Relaxed crystal structures

Zn11SnTe8Se4 (P1), relaxed in r2SCAN+rVV10:
{"group": "P1", "cell": {"a": 7.277, "b": 12.647, "c": 7.479, "alpha": 92.64, "beta": 110.25, "gamma": 89.46}, "sites": [["Sn", "1a", -0.0395, 0.0386, -0.0456], ["Zn", "1a", 0.0116, 0.9222, 0.5295], ["Zn", "1a", 0.497, 0.5726, 0], ["Zn", "1a", 0.4988, 0.4271, 0.4952], ["Zn", "1a", 0.0044, 0.2517, 0.4805], ["Zn", "1a", -0.0013, 0.743, 0.0359], ["Zn", "1a", 0.5103, 0.7412, 0.5254], ["Zn", "1a", 0.4983, 0.2593, 0.0069], ["Zn", "1a", 0.0258, 0.412, 0.0001], ["Zn", "1a", 0.0291, 0.5876, 0.5226], ["Zn", "1a", 0.5256, 0.9081, 0.0341], ["Zn", "1a", 0.5222, 0.0857, 0.5083], ["Te", "1a", 0.3844, 0.0855, 0.1321], ["Te", "1a", 0.401, 0.9204, 0.6529], ["Te", "1a", 0.8831, 0.5717, 0.1447], ["Te", "1a", 0.8858, 0.4205, 0.6266], ["Te", "1a", 0.3858, 0.2577, 0.6294], ["Te", "1a", 0.3816, 0.7427, 0.1482], ["Te", "1a", 0.8946, 0.7543, 0.6638], ["Te", "1a", 0.8821, 0.2467, 0.1088], ["Se", "1a", 0.3847, 0.419, 0.1353], ["Se", "1a", 0.3898, 0.5836, 0.6421], ["Se", "1a", 0.8771, 0.8867, 0.1896], ["Se", "1a", 0.8748, 0.0957, 0.5699]]}

Zn11InTe8Se4 (P1), relaxed in r2SCAN+rVV10:
{"group": "P1", "cell": {"a": 8.434, "b": 12.696, "c": 12.002, "alpha": 90.27, "beta": 88.79, "gamma": 90.13}, "sites": [["In", "1a", -0.123, 0.0694, 0.0415], ["In", "1a", 0.5123, 0.4241, 0.499], ["Zn", "1a", 0.5009, 0.0714, 0.4958], ["Zn", "1a", 0.2685, 0.9158, 0.2596], ["Zn", "1a", 0.7356, 0.9229, 0.7365], ["Zn", "1a", 0.2445, 0.5767, 0.7575], ["Zn", "1a", 0.7471, 0.5797, 0.2462], ["Zn", "1a", 0.4991, 0.4228, 0.0003], ["Zn", "1a", -0.0003, 0.4263, 0.504], ["Zn", "1a", 0.2769, 0.2348, 0.2576], ["Zn", "1a", 0.7521, 0.2477, 0.7457], ["Zn", "1a", 0.0153, 0.7634, 0.0092], ["Zn", "1a", 0.5073, 0.7578, 0.509], ["Zn", "1a", 0.5118, 0.7425, 0.0058], ["Zn", "1a", 0.0091, 0.7395, 0.5072], ["Zn", "1a", 0.2453, 0.252, 0.7661], ["Zn", "1a", 0.7698, 0.2604, 0.2532], ["Zn", "1a", 0.0261, 0.4185, 0.9964], ["Zn", "1a", 0.2678, 0.5883, 0.2368], ["Zn", "1a", 0.7859, 0.5864, 0.7582], ["Zn", "1a", 0.2611, 0.9255, 0.7501], ["Zn", "1a", 0.7798, 0.911, 0.2469], ["Zn", "1a", 0.4901, 0.081, 0.9834], ["Zn", "1a", 0.0204, 0.0821, 0.4934], ["Te", "1a", 0.2146, 0.0833, 0.8876], ["Te", "1a", 0.7633, 0.0845, 0.3723], ["Te", "1a", 0.5182, 0.9168, 0.125], ["Te", "1a", 0.0067, 0.9154, 0.6229], ["Te", "1a", 0.5179, 0.5945, 0.6436], ["Te", "1a", 0.0072, 0.5868, 0.1211], ["Te", "1a", 0.7646, 0.4143, 0.8771], ["Te", "1a", 0.2499, 0.4188, 0.3655], ["Te", "1a", 0.5209, 0.2497, 0.1213], ["Te", "1a", 0.0095, 0.2532, 0.6219], ["Te", "1a", 0.2634, 0.7513, 0.8754], ["Te", "1a", 0.7587, 0.7445, 0.3796], ["Te", "1a", 0.7668, 0.7606, 0.8767], ["Te", "1a", 0.2652, 0.7441, 0.3808], ["Te", "1a", 0.4957, 0.2428, 0.6261], ["Te", "1a", 0.0313, 0.2634, 0.1359], ["Se", "1a", 0.264, 0.4187, 0.8753], ["Se", "1a", 0.7692, 0.4232, 0.3725], ["Se", "1a", 0.512, 0.581, 0.1224], ["Se", "1a", 0.0155, 0.5811, 0.6284], ["Se", "1a", 0.4962, 0.9179, 0.6209], ["Se", "1a", 0.0348, 0.8995, 0.1483], ["Se", "1a", 0.7016, 0.0842, 0.8387], ["Se", "1a", 0.2653, 0.0781, 0.3765]]}

Zn11InTe8Se4 (P1), no spin, relaxed in r2SCAN+rVV10:
{"group": "P1", "cell": {"a": 8.455, "b": 12.733, "c": 11.942, "alpha": 90.09, "beta": 89.62, "gamma": 89.82}, "sites": [["In", "1a", -0.0013, 0.0741, 0.0036], ["In", "1a", 0.3442, 0.4211, 0.5821], ["Zn", "1a", 0.5032, 0.0709, 0.4986], ["Zn", "1a", 0.2587, 0.9232, 0.2585], ["Zn", "1a", 0.7472, 0.9202, 0.7448], ["Zn", "1a", 0.2576, 0.5739, 0.7464], ["Zn", "1a", 0.7475, 0.5677, 0.2549], ["Zn", "1a", 0.4994, 0.4258, 0.0022], ["Zn", "1a", 0.9705, 0.4264, 0.4858], ["Zn", "1a", 0.2662, 0.2357, 0.2567], ["Zn", "1a", 0.7705, 0.2425, 0.759], ["Zn", "1a", 0.0112, 0.7595, 0.0079], ["Zn", "1a", 0.5168, 0.7644, 0.5039], ["Zn", "1a", 0.51, 0.7389, 0.0058], ["Zn", "1a", 0.0081, 0.7392, 0.5068], ["Zn", "1a", 0.2648, 0.2656, 0.7516], ["Zn", "1a", 0.7527, 0.2688, 0.2672], ["Zn", "1a", 0.0234, 0.4212, 0.9968], ["Zn", "1a", 0.2718, 0.5879, 0.2394], ["Zn", "1a", 0.7878, 0.5881, 0.7508], ["Zn", "1a", 0.2709, 0.9102, 0.7446], ["Zn", "1a", 0.7681, 0.9159, 0.2497], ["Zn", "1a", 0.5193, 0.083, 1.001], ["Zn", "1a", 0.0195, 0.0838, 0.4973], ["Te", "1a", 0.2685, 0.0842, 0.8692], ["Te", "1a", 0.7619, 0.0854, 0.3739], ["Te", "1a", 0.5108, 0.9144, 0.1263], ["Te", "1a", 0.0105, 0.9153, 0.6246], ["Te", "1a", 0.5322, 0.6053, 0.635], ["Te", "1a", 0.0054, 0.5871, 0.1262], ["Te", "1a", 0.7628, 0.4172, 0.877], ["Te", "1a", 0.2313, 0.4166, 0.3568], ["Te", "1a", 0.5135, 0.2526, 0.1255], ["Te", "1a", 0.0113, 0.2544, 0.622], ["Te", "1a", 0.2589, 0.746, 0.8772], ["Te", "1a", 0.7633, 0.7464, 0.3725], ["Te", "1a", 0.764, 0.7569, 0.8794], ["Te", "1a", 0.2633, 0.7506, 0.3778], ["Te", "1a", 0.5255, 0.2305, 0.6323], ["Te", "1a", 0.0078, 0.255, 0.1335], ["Se", "1a", 0.2632, 0.4201, 0.881], ["Se", "1a", 0.7248, 0.422, 0.3834], ["Se", "1a", 0.5135, 0.5815, 0.1252], ["Se", "1a", 0.0135, 0.5804, 0.6226], ["Se", "1a", 0.5091, 0.9194, 0.6251], ["Se", "1a", 0.016, 0.9121, 0.1373], ["Se", "1a", 0.7514, 0.078, 0.8718], ["Se", "1a", 0.2624, 0.0802, 0.3787]]}

Zn11PdTe8Se4 (P1), relaxed in r2SCAN+rVV10:
{"group": "P1", "cell": {"a": 7.348, "b": 12.462, "c": 7.258, "alpha": 91.92, "beta": 110.28, "gamma": 91.42}, "sites": [["Pd", "1a", 0.0443, 0.4289, 0.0349], ["Zn", "1a", 0.0137, 0.0811, 0.0225], ["Zn", "1a", 0.0022, 0.9293, 0.5044], ["Zn", "1a", 0.4685, 0.5693, -0.0196], ["Zn", "1a", 0.5056, 0.4243, 0.4976], ["Zn", "1a", 0.0206, 0.2445, 0.5523], ["Zn", "1a", -0.0086, 0.7601, 0.0061], ["Zn", "1a", 0.4973, 0.7395, 0.5091], ["Zn", "1a", 0.5398, 0.2549, 0.0334], ["Zn", "1a", 0.0151, 0.5835, 0.4922], ["Zn", "1a", 0.5267, 0.9131, 0.0202], ["Zn", "1a", 0.5372, 0.0846, 0.5291], ["Te", "1a", 0.3975, 0.0835, 0.1454], ["Te", "1a", 0.3847, 0.916, 0.6362], ["Te", "1a", 0.8512, 0.583, 0.1079], ["Te", "1a", 0.8925, 0.4266, 0.65], ["Te", "1a", 0.4006, 0.2547, 0.6506], ["Te", "1a", 0.3695, 0.7442, 0.1259], ["Te", "1a", 0.8771, 0.7541, 0.6213], ["Te", "1a", 0.9147, 0.2571, 0.171], ["Se", "1a", 0.4001, 0.4098, 0.1352], ["Se", "1a", 0.3711, 0.5794, 0.6193], ["Se", "1a", 0.8847, 0.9216, 0.1398], ["Se", "1a", 0.8943, 0.0836, 0.6576]]}

Zn11SiTe8Se4 (P1), relaxed in r2SCAN+rVV10:
{"group": "P1", "cell": {"a": 7.234, "b": 12.499, "c": 7.452, "alpha": 92.99, "beta": 110.51, "gamma": 89.84}, "sites": [["Si", "1a", -0.0349, 0.041, -0.0398], ["Zn", "1a", 0.0094, 0.9256, 0.5357], ["Zn", "1a", 0.4966, 0.5708, -0.0017], ["Zn", "1a", 0.4953, 0.426, 0.4917], ["Zn", "1a", -0.005, 0.2462, 0.4702], ["Zn", "1a", 0.002, 0.7512, 0.0398], ["Zn", "1a", 0.5104, 0.7412, 0.5267], ["Zn", "1a", 0.4875, 0.2519, 0.0005], ["Zn", "1a", 0.0209, 0.4072, -0.0047], ["Zn", "1a", 0.0269, 0.5877, 0.521], ["Zn", "1a", 0.5309, 0.9105, 0.0349], ["Zn", "1a", 0.5228, 0.0847, 0.5115], ["Te", "1a", 0.3634, 0.0817, 0.1305], ["Te", "1a", 0.4005, 0.9204, 0.6554], ["Te", "1a", 0.8852, 0.5734, 0.1415], ["Te", "1a", 0.8824, 0.4182, 0.6205], ["Te", "1a", 0.378, 0.2569, 0.6244], ["Te", "1a", 0.3879, 0.7433, 0.1496], ["Te", "1a", 0.8954, 0.7555, 0.6648], ["Te", "1a", 0.8765, 0.2334, 0.0968], ["Se", "1a", 0.3828, 0.4155, 0.132], ["Se", "1a", 0.3885, 0.5829, 0.6413], ["Se", "1a", 0.8906, 0.9061, 0.1877], ["Se", "1a", 0.8801, 0.0982, 0.5985]]}

TlZn8Te6Se3 (P1), relaxed in r2SCAN+rVV10:
{"group": "P1", "cell": {"a": 9.472, "b": 9.586, "c": 12.013, "alpha": 109.53, "beta": 107.98, "gamma": 83.14}, "sites": [["Tl", "1a", 0.0021, 0.988, 0.047], ["Tl", "1a", 0.7531, 0.2611, 0.4991], ["Zn", "1a", 0.3972, 0.2629, 0.6679], ["Zn", "1a", 0.7499, 0.5977, 0.3316], ["Zn", "1a", 0.0974, 0.2537, 0.8291], ["Zn", "1a", 0.4244, 0.5846, 0.5049], ["Zn", "1a", 0.7446, 0.8901, 0.1577], ["Zn", "1a", 0.4081, 0.9343, 0.8352], ["Zn", "1a", 0.0784, 0.5771, 0.1679], ["Zn", "1a", 0.7591, 0.2565, 0.9872], ["Zn", "1a", 0.1123, 0.608, 0.6732], ["Zn", "1a", 0.4287, 0.9093, 0.3284], ["Zn", "1a", 0.4131, 0.6137, 0.0063], ["Zn", "1a", 0.7647, 0.9318, 0.6791], ["Zn", "1a", 0.1172, 0.2698, 0.352], ["Zn", "1a", 0.7485, 0.5884, 0.8416], ["Zn", "1a", 0.1003, 0.9308, 0.5128], ["Zn", "1a", 0.4491, 0.2753, 0.1765], ["Te", "1a", 0.2999, 0.1135, 0.2332], ["Te", "1a", 0.5719, 0.4256, 0.8741], ["Te", "1a", 0.9259, 0.7618, 0.5421], ["Te", "1a", 0.2605, 0.4252, 0.0432], ["Te", "1a", 0.591, 0.7617, 0.7148], ["Te", "1a", 0.9392, 0.0742, 0.3616], ["Te", "1a", 0.6025, 0.0855, 0.0411], ["Te", "1a", 0.9418, 0.446, 0.7201], ["Te", "1a", 0.2568, 0.75, 0.3742], ["Te", "1a", 0.921, 0.4092, 0.2131], ["Te", "1a", 0.2392, 0.7868, 0.8905], ["Te", "1a", 0.5737, 0.0807, 0.5469], ["Se", "1a", 0.5868, 0.7501, 0.2101], ["Se", "1a", 0.9072, 0.1248, 0.8485], ["Se", "1a", 0.2635, 0.4331, 0.551], ["Se", "1a", 0.8959, 0.7087, 0.0482], ["Se", "1a", 0.2549, 0.0924, 0.7081], ["Se", "1a", 0.5888, 0.4471, 0.3757]]}

TlZn8Te6Se3 (P1), no spin, relaxed in r2SCAN+rVV10:
{"group": "P1", "cell": {"a": 7.371, "b": 12.774, "c": 12.06, "alpha": 77.59, "beta": 64.74, "gamma": 95.39}, "sites": [["Tl", "1a", 0.8628, 1.0024, 1.0801], ["Tl", "1a", 0.0019, 0.0004, 0.498], ["Zn", "1a", 0.4777, 0.1183, 0.0847], ["Zn", "1a", 0.4172, 0.1098, 0.6194], ["Zn", "1a", 0.9094, 0.2445, 0.2178], ["Zn", "1a", 0.8848, 0.2235, 0.7116], ["Zn", "1a", 0.3144, 0.3298, 0.3377], ["Zn", "1a", 0.3518, 0.3492, 0.8294], ["Zn", "1a", 0.7903, 0.4478, 0.4327], ["Zn", "1a", 0.7611, 0.4478, 0.9433], ["Zn", "1a", 0.2252, 0.5559, 0.568], ["Zn", "1a", 0.2321, 0.5474, 0.0584], ["Zn", "1a", 0.6378, 0.6592, 0.6765], ["Zn", "1a", 0.6664, 0.6639, 0.1732], ["Zn", "1a", 0.119, 0.7748, 0.7809], ["Zn", "1a", 0.1045, 0.7625, 0.2878], ["Zn", "1a", 0.5253, 0.9024, 0.8871], ["Zn", "1a", 0.5544, 0.8605, 0.4045], ["Te", "1a", 0.1967, 0.1906, 0.0379], ["Te", "1a", 0.6154, 0.2798, 0.1528], ["Te", "1a", 0.6115, 0.2832, 0.6408], ["Te", "1a", 0.0525, 0.3848, 0.7685], ["Te", "1a", 0.4926, 0.4951, 0.3781], ["Te", "1a", 0.9419, 0.6044, 0.5], ["Te", "1a", 0.9508, 0.6066, 0.9888], ["Te", "1a", 0.3986, 0.7243, 0.0924], ["Te", "1a", 0.8136, 0.8216, 0.7248], ["Te", "1a", 0.2342, 0.949, 0.8306], ["Te", "1a", 0.3149, 0.9383, 0.2986], ["Te", "1a", 0.7006, 0.0584, 0.4204], ["Se", "1a", 0.1707, 0.1769, 0.5395], ["Se", "1a", 0.0665, 0.3957, 0.264], ["Se", "1a", 0.5023, 0.5051, 0.8749], ["Se", "1a", 0.3783, 0.7154, 0.6096], ["Se", "1a", 0.8112, 0.7882, 0.2546], ["Se", "1a", 0.7002, 0.0674, 0.8968]]}

Zn11SnTe8Se4 (P1), relaxed in r2SCAN+rVV10:
{"group": "P1", "cell": {"a": 7.303, "b": 8.426, "c": 12.127, "alpha": 92.21, "beta": 64.66, "gamma": 75.7}, "sites": [["Sn", "1a", 0.9337, 0.9492, 0.01], ["Zn", "1a", 0.0117, 0.0143, 0.5], ["Zn", "1a", 0.3455, 0.1628, 0.1519], ["Zn", "1a", 0.3129, 0.1825, 0.6632], ["Zn", "1a", 0.6687, 0.3314, 0.3417], ["Zn", "1a", 0.6735, 0.3518, 0.8182], ["Zn", "1a", -0.0182, 0.496, 0.5031], ["Zn", "1a", 0.0034, 0.4984, 0.0081], ["Zn", "1a", 0.3402, 0.6696, 0.6527], ["Zn", "1a", 0.3458, 0.6531, 0.1738], ["Zn", "1a", 0.6549, 0.8629, 0.835], ["Zn", "1a", 0.6911, 0.8044, 0.3368], ["Te", "1a", -0.0032, 0.2366, 0.1226], ["Te", "1a", 0.3392, 0.4064, 0.297], ["Te", "1a", 0.33, 0.4339, 0.7875], ["Te", "1a", 0.6759, 0.602, 0.9561], ["Te", "1a", -0.0019, 0.7591, 0.6205], ["Te", "1a", 0.3276, 0.9284, 0.7848], ["Te", "1a", 0.3611, 0.917, 0.2861], ["Te", "1a", 0.6755, 0.0777, 0.46], ["Se", "1a", 0, 0.2609, 0.6218], ["Se", "1a", 0.6702, 0.5746, 0.4601], ["Se", "1a", 0.025, 0.6972, 0.1514], ["Se", "1a", 0.6268, 0.1274, 0.9401]]}

Zn11SnTe8Se4 (P1), relaxed in r2SCAN+rVV10:
{"group": "P1", "cell": {"a": 7.291, "b": 7.265, "c": 15.003, "alpha": 82.62, "beta": 77.04, "gamma": 120.03}, "sites": [["Sn", "1a", 0.9795, 0.9121, 0.0268], ["Zn", "1a", 0.0761, 0.9217, 0.5018], ["Zn", "1a", 0.9019, 0.0849, 0.734], ["Zn", "1a", 0.9608, 0.0742, 0.2552], ["Zn", "1a", 0.2213, 0.7665, 0.7417], ["Zn", "1a", 0.292, 0.7564, 0.2552], ["Zn", "1a", 0.7328, 0.2426, 0.9901], ["Zn", "1a", 0.765, 0.2475, 0.4878], ["Zn", "1a", 0.4139, 0.6157, 0.99], ["Zn", "1a", 0.4535, 0.61, 0.4955], ["Zn", "1a", 0.5877, 0.4412, 0.7418], ["Zn", "1a", 0.6413, 0.437, 0.244], ["Te", "1a", 0.4457, 0.3047, 0.9306], ["Te", "1a", 0.4734, 0.2978, 0.4315], ["Te", "1a", 0.2877, 0.4712, 0.6829], ["Te", "1a", 0.3437, 0.4737, 0.1779], ["Te", "1a", 0.617, 0.1376, 0.6743], ["Te", "1a", 0.6825, 0.1337, 0.1776], ["Te", "1a", 0.1047, 0.6394, 0.931], ["Te", "1a", 0.1469, 0.6324, 0.4402], ["Se", "1a", 0.7546, 0.9816, 0.9073], ["Se", "1a", 0.8172, 0.9684, 0.433], ["Se", "1a", 0.9497, 0.8027, 0.6798], ["Se", "1a", 1.0049, 0.7835, 0.2107]]}

PbZn11Te8Se4 (P1), relaxed in r2SCAN+rVV10:
{"group": "P1", "cell": {"a": 7.289, "b": 12.751, "c": 7.453, "alpha": 91.89, "beta": 109.87, "gamma": 89.39}, "sites": [["Pb", "1a", -0.0423, 0.048, -0.0389], ["Zn", "1a", 0.0105, 0.9197, 0.5193], ["Zn", "1a", 0.4974, 0.574, 0.0009], ["Zn", "1a", 0.5009, 0.4273, 0.4983], ["Zn", "1a", 0.0092, 0.2521, 0.4953], ["Zn", "1a", -0.0019, 0.7421, 0.0311], ["Zn", "1a", 0.5093, 0.7408, 0.5235], ["Zn", "1a", 0.5031, 0.2632, 0.0117], ["Zn", "1a", 0.0285, 0.4172, 0.0073], ["Zn", "1a", 0.0296, 0.5869, 0.5236], ["Zn", "1a", 0.5207, 0.9081, 0.0297], ["Zn", "1a", 0.5213, 0.0857, 0.5051], ["Te", "1a", 0.3917, 0.087, 0.1303], ["Te", "1a", 0.3985, 0.9194, 0.6475], ["Te", "1a", 0.882, 0.5742, 0.1463], ["Te", "1a", 0.8878, 0.4209, 0.6332], ["Te", "1a", 0.3904, 0.2569, 0.6331], ["Te", "1a", 0.3789, 0.7429, 0.1457], ["Te", "1a", 0.8928, 0.7535, 0.6592], ["Te", "1a", 0.8846, 0.257, 0.1238], ["Se", "1a", 0.3856, 0.421, 0.138], ["Se", "1a", 0.3898, 0.5832, 0.6421], ["Se", "1a", 0.8699, 0.8818, 0.1807], ["Se", "1a", 0.8726, 0.0908, 0.5602]]}

Zn11SnTe8Se4 (P1), relaxed in r2SCAN:
{"group": "P1", "cell": {"a": 7.32, "b": 12.74, "c": 7.508, "alpha": 92.41, "beta": 110.1, "gamma": 89.34}, "sites": [["Sn", "1a", -0.0353, 0.0434, -0.0418], ["Zn", "1a", 0.0085, 0.9207, 0.5247], ["Zn", "1a", 0.4976, 0.5736, 0.0006], ["Zn", "1a", 0.4995, 0.4271, 0.4964], ["Zn", "1a", 0.0053, 0.2511, 0.4851], ["Zn", "1a", -0.0015, 0.744, 0.0343], ["Zn", "1a", 0.509, 0.7411, 0.5245], ["Zn", "1a", 0.5012, 0.2608, 0.0078], ["Zn", "1a", 0.0271, 0.4143, 0.0026], ["Zn", "1a", 0.0285, 0.5869, 0.5226], ["Zn", "1a", 0.5238, 0.9083, 0.0315], ["Zn", "1a", 0.5222, 0.0855, 0.5082], ["Te", "1a", 0.3884, 0.0866, 0.1324], ["Te", "1a", 0.3977, 0.9199, 0.6501], ["Te", "1a", 0.8831, 0.5734, 0.1447], ["Te", "1a", 0.8862, 0.4202, 0.6284], ["Te", "1a", 0.3865, 0.2573, 0.63], ["Te", "1a", 0.3805, 0.7432, 0.147], ["Te", "1a", 0.8927, 0.7535, 0.6617], ["Te", "1a", 0.8844, 0.2498, 0.1133], ["Se", "1a", 0.3855, 0.4196, 0.1356], ["Se", "1a", 0.3889, 0.5833, 0.6416], ["Se", "1a", 0.8744, 0.8871, 0.1849], ["Se", "1a", 0.8744, 0.094, 0.5697]]}

Zn11SnTe8Se4 (P1), relaxed in r2SCAN+rVV10:
{"group": "P1", "cell": {"a": 7.247, "b": 12.774, "c": 7.385, "alpha": 90.14, "beta": 109.57, "gamma": 89.58}, "sites": [["Sn", "1a", 0.7821, 0.0774, 0.9241], ["Zn", "1a", 0.0093, 0.9176, 0.5056], ["Zn", "1a", 0.4998, 0.5746, -0.0001], ["Zn", "1a", 0.5043, 0.4247, 0.5016], ["Zn", "1a", 0.0211, 0.245, 0.5264], ["Zn", "1a", 0.0004, 0.7535, 0.0186], ["Zn", "1a", 0.5062, 0.7382, 0.5182], ["Zn", "1a", 0.5027, 0.2613, 0.0283], ["Zn", "1a", 0.03, 0.4259, 0.0174], ["Zn", "1a", 0.0319, 0.5835, 0.523], ["Zn", "1a", 0.5107, 0.9129, 0.0241], ["Zn", "1a", 0.5122, 0.0822, 0.4712], ["Te", "1a", 0.3487, 0.0857, 0.1039], ["Te", "1a", 0.3941, 0.9153, 0.6341], ["Te", "1a", 0.8843, 0.5849, 0.1445], ["Te", "1a", 0.893, 0.4176, 0.6426], ["Te", "1a", 0.403, 0.2514, 0.6395], ["Te", "1a", 0.3816, 0.7432, 0.1395], ["Te", "1a", 0.8902, 0.7505, 0.6436], ["Te", "1a", 0.8922, 0.2671, 0.154], ["Se", "1a", 0.3874, 0.4226, 0.1416], ["Se", "1a", 0.3921, 0.5796, 0.641], ["Se", "1a", 0.8789, 0.9013, 0.1549], ["Se", "1a", 0.8793, 0.0817, 0.5871]]}
